Relaxed crystal structures

CeTeCl (P4/nmm), relaxed in r2SCAN+rVV10:
{"group": "P4/nmm", "origin": 2, "cell": {"a": 4.493, "c": 8.219}, "sites": [["Ce", "2c", 0.25, 0.25, 0.2405], ["Te", "2c", 0.25, 0.25, 0.6381], ["Cl", "2a", 0.75, 0.25, 0]]}

CeOCl (P4/nmm), relaxed in r2SCAN+rVV10:
{"group": "P4/nmm", "origin": 2, "cell": {"a": 4.055, "c": 6.841}, "sites": [["Ce", "2c", 0.25, 0.25, 0.1754], ["Cl", "2c", 0.25, 0.25, 0.6316], ["O", "2a", 0.75, 0.25, 0]]}

AcOCl (P4/nmm), relaxed in HSE06:
{"group": "P4/nmm", "origin": 2, "cell": {"a": 4.251, "c": 7.133}, "sites": [["Ac", "2c", 0.25, 0.25, 0.1763], ["Cl", "2c", 0.25, 0.25, 0.6316], ["O", "2a", 0.75, 0.25, 0]]}

YOCl (P213), relaxed in r2SCAN+rVV10:
{"group": "P2_13", "cell": {"a": 5.994}, "sites": [["Y", "4a", 0.075, 0.075, 0.075], ["Cl", "4a", 0.3427, 0.3427, 0.3427], ["O", "4a", 0.6491, 0.6491, 0.6491]]}

LuOCl (P213), relaxed in r2SCAN+rVV10:
{"group": "P2_13", "cell": {"a": 5.871}, "sites": [["Lu", "4a", 0.0752, 0.0752, 0.0752], ["Cl", "4a", 0.3418, 0.3418, 0.3418], ["O", "4a", 0.6493, 0.6493, 0.6493]]}

PaCCl (P4/nmm), relaxed in r2SCAN+rVV10:
{"group": "P4/nmm", "origin": 2, "cell": {"a": 3.955, "c": 6.969}, "sites": [["Pa", "2c", 0.25, 0.25, 0.1651], ["Cl", "2c", 0.25, 0.25, 0.6211], ["C", "2a", 0.75, 0.25, 0]]}

PaCCl (P213), relaxed in r2SCAN+rVV10:
{"group": "P2_13", "cell": {"a": 6.178}, "sites": [["Pa", "4a", 0.0733, 0.0733, 0.0733], ["Cl", "4a", 0.3336, 0.3336, 0.3336], ["C", "4a", 0.6511, 0.6511, 0.6511]]}
